Relaxed surfaces of C3Hf4Bi2In2 (P-3m1)

Miller indices refer to the conventional cell with roughly a = 3.3 Å, c = 22.1 Å. A slab's termination, or an adsorbate's site, needn't be the most stable one. Unless it was free, the lattice is the bulk crystal's, which may come from another functional.

A (0001) slab (2 Bi, 3 C, 4 Hf and 2 In atoms), relaxed in r2SCAN+rVV10 with the first 6 atoms held:
11
Lattice="3.3254 0 0 -1.6627 2.8799 0 0 0 33.8531" pbc="T T F"
Hf 1.663 0.96 12.555
C 0 0 13.835
Hf 0 1.92 15.116
C 1.663 0.96 16.545
Hf 0 0 17.682
Bi 0 1.92 20.171
Bi 1.663 0.96 7.482
Hf 0 0 9.988
C 0 1.92 11.119
In 0 1.92 23.694
In 1.663 0.96 26.401

A (01-12) slab (8 Bi, 12 C, 16 Hf and 8 In atoms), relaxed in r2SCAN+rVV10 with the first 16 atoms held:
44
Lattice="3.3254 0 0 0 23.0425 0 0 0 27.634" pbc="T T F"
Bi 0 7.094 11.769
Hf 0 22.283 11.813
C 1.663 0.72 12.423
Hf 0 2.199 13.032
Bi 0 17.388 13.077
Hf 1.663 20.038 13.384
C 1.663 3.824 13.604
In 1.663 11.162 13.693
In 0 14.04 13.941
C 0 21.379 14.03
Hf 0 5.164 14.25
Bi 1.663 7.814 14.557
Hf 1.663 23.003 14.602
C 0 1.44 15.211
Hf 1.663 2.919 15.821
Bi 1.663 18.108 15.865
Bi 0 17.918 5.284
In 0 15.523 7.148
Hf 1.663 18.915 7.715
C 0 20.136 8.446
Hf 1.663 21.644 9.19
C 0 0.088 9.658
Bi 1.663 16.709 9.769
Hf 1.663 1.508 10.355
Hf 0 19.315 10.566
C 0 3.125 10.846
In 0 11.158 11.071
C 1.663 20.684 11.226
In 1.663 13.871 11.324
Hf 1.663 4.42 11.471
Hf 0 20.782 16.163
In 0 11.331 16.31
C 0 4.518 16.408
In 1.663 14.044 16.563
C 1.663 22.077 16.788
Hf 1.663 5.887 17.068
Hf 0 0.652 17.279
Bi 0 8.494 17.865
C 1.663 2.072 17.976
Hf 0 3.558 18.444
C 1.663 5.066 19.188
Hf 0 6.287 19.919
In 1.663 9.679 20.486
Bi 1.663 7.284 22.35

A (01-12) slab (12 Bi, 18 C, 24 Hf and 12 In atoms), relaxed in r2SCAN+rVV10 with the first 16 atoms held:
66
Lattice="3.3254 0 0 0 23.0425 0 0 0 33.2109" pbc="T T F"
Bi 1.663 7.814 14.557
Hf 1.663 23.003 14.602
C 0 1.44 15.211
Hf 1.663 2.919 15.821
Bi 1.663 18.108 15.865
Hf 0 20.758 16.173
C 0 4.543 16.393
In 0 11.882 16.481
In 1.663 14.76 16.73
C 1.663 22.098 16.818
Hf 1.663 5.884 17.038
Bi 0 8.534 17.346
Hf 0 0.68 17.39
C 1.663 2.16 18
Hf 0 3.639 18.609
Bi 0 18.828 18.654
Bi 0 18.15 5.183
In 0 15.714 6.966
Hf 1.663 19 7.676
C 0 20.197 8.442
Hf 1.663 21.685 9.226
Bi 1.663 16.697 9.648
C 0 0.105 9.715
Hf 1.663 1.514 10.401
Hf 0 19.342 10.541
C 0 3.116 10.887
C 1.663 20.699 11.238
In 0 10.442 11.299
Hf 1.663 4.43 11.461
Bi 0 7.022 11.49
In 1.663 13.481 11.507
Hf 0 22.278 11.892
C 1.663 0.75 12.463
Bi 0 17.388 12.875
Hf 0 2.218 13.08
Hf 1.663 20.008 13.384
C 1.663 3.849 13.618
In 1.663 11.194 13.945
C 0 21.375 14.038
In 0 14.226 14.142
Hf 0 5.189 14.239
Hf 1.663 21.452 18.972
In 1.663 12.416 19.069
C 1.663 5.267 19.173
In 0 15.448 19.266
C 0 22.793 19.593
Hf 0 6.634 19.827
Hf 1.663 1.381 20.131
Bi 1.663 9.254 20.336
C 0 2.849 20.748
Hf 1.663 4.364 21.319
In 0 13.161 21.704
Bi 1.663 19.619 21.721
Hf 0 22.212 21.75
In 1.663 16.199 21.912
C 0 5.943 21.973
C 1.663 0.483 22.324
Hf 1.663 7.3 22.669
Hf 0 2.086 22.81
C 1.663 3.494 23.496
Bi 0 9.944 23.563
Hf 0 4.956 23.985
C 1.663 6.445 24.769
Hf 0 7.642 25.535
In 1.663 10.928 26.245
Bi 1.663 8.492 28.028

A (01-11) slab (8 Bi, 12 C, 16 Hf and 8 In atoms), relaxed in r2SCAN+rVV10 with the first 24 atoms held:
44
Lattice="3.3254 0 0 -1.6627 22.4962 0 0 0 29.5629" pbc="T T F"
C 1.663 20.3 11.796
C 1.663 3.302 12.054
Hf 0 21.841 12.565
Hf 0 4.552 12.861
In 1.663 10.573 13.052
Bi 0 16.827 13.212
C 0 0.737 13.353
Bi 1.663 7.143 13.494
In 0 13.398 13.655
Hf 1.663 19.418 13.846
Hf 1.663 2.13 14.142
C 0 20.669 14.652
C 0 3.671 14.911
Hf 1.663 22.21 15.421
Hf 1.663 4.921 15.717
In 0 10.942 15.908
Bi 1.663 17.196 16.068
C 1.663 1.106 16.21
Bi 0 7.512 16.351
In 1.663 13.767 16.511
Hf 0 19.787 16.702
Hf 0 2.499 16.998
C 1.663 21.038 17.508
C 1.663 4.039 17.767
Bi 0 18.265 5.574
In 0 15.69 7.169
Hf 1.663 18.955 8.11
C 0 20.093 8.97
Bi 1.663 16.501 9.921
Hf 1.663 21.511 9.885
C 1.663 0.429 10.527
In 1.663 12.99 10.946
Hf 0 19.033 10.963
Hf 0 1.772 11.394
Hf 1.663 0.071 18.169
Hf 0 5.307 18.6
In 1.663 11.349 18.617
C 0 1.414 19.036
Bi 1.663 7.838 19.642
Hf 1.663 2.829 19.678
C 0 4.247 20.592
Hf 1.663 5.385 21.453
In 0 8.649 22.394
Bi 0 6.074 23.989

A (01-13) slab (8 Bi, 12 C, 16 Hf and 8 In atoms), relaxed in r2SCAN+rVV10 with the first 16 atoms held:
44
Lattice="3.3254 0 0 -1.6627 23.9254 0 0 0 25.6496" pbc="T T F"
Hf 1.663 21.345 11.049
In 0 12.366 11.438
In 1.663 9.479 11.526
C 0 22.885 11.482
Hf 0 0.501 11.915
C 1.663 2.18 12.294
Hf 0 3.587 12.778
Bi 1.663 6.254 12.775
Bi 1.663 16.631 12.875
Hf 0 19.298 12.871
C 1.663 20.705 13.356
Hf 0 22.385 13.735
In 1.663 13.406 14.123
C 0 0 14.168
In 0 10.519 14.212
Hf 1.663 1.541 14.6
Bi 1.662 16.268 5.025
In 1.662 14.334 7.227
Hf 0 17.47 7.401
C 1.662 18.778 7.971
In 0 11.917 8.413
Hf 0 20.383 8.516
C 1.663 21.907 8.806
Hf 0 23.411 9.333
C 0 1.131 9.633
Bi 0 15.554 9.808
Bi 0 5.123 9.875
Hf 1.663 2.502 10.089
Hf 1.662 18.246 10.168
C 0 19.683 10.656
C 0 3.202 14.994
Hf 1.663 4.64 15.481
Hf 1.663 20.383 15.56
Bi 0 7.332 15.841
Bi 0 17.762 15.774
C 0 21.754 16.017
Hf 1.663 23.4 16.317
C 1.663 0.979 16.844
Hf 0 2.503 17.133
In 0 10.969 17.237
C 1.663 4.107 17.678
Hf 0 5.415 18.249
In 1.663 8.552 18.422
Bi 1.664 6.618 20.625
